Relaxed structures from a DFT study of gaseous BH(PH3); name: hydrido(phosphine)boron

They can include metastable forms and fragments. An ion may have rearranged or come apart. Learned potentials proposed many of the starting structures.

The neutral form of BH(PH3) (1 B, 4 H and 1 P atoms, triplet), relaxed in ωB97X-D3(BJ):
6
pbc="F F F"
B 0.826 -0.402 -1.062
H 1.086 -1.481 -1.475
P -0.201 0.254 0.27
H -1.606 0.045 0.29
H 0.059 -0.071 1.629
H -0.165 1.655 0.348

The cation of BH(PH3) (1 B, 4 H and 1 P atoms, charge +1, doublet), relaxed in ωB97X-D3(BJ):
6
pbc="F F F"
B 0.935 -0.782 -0.698
H 0.774 -1.658 -1.474
P -0.233 0.352 0.313
H -1.627 0.221 0.194
H 0.074 0.187 1.67
H 0.076 1.681 -0.006

The anion of BH(PH3) (1 B, 4 H and 1 P atoms, charge -1, doublet), relaxed in ωB97X-D3(BJ):
6
pbc="F F F"
B 0.797 -0.295 -1.284
H 1.042 -1.488 -1.281
P -0.124 0.221 0.217
H -1.553 0.019 0.261
H 0.01 -0.074 1.666
H -0.172 1.617 0.421
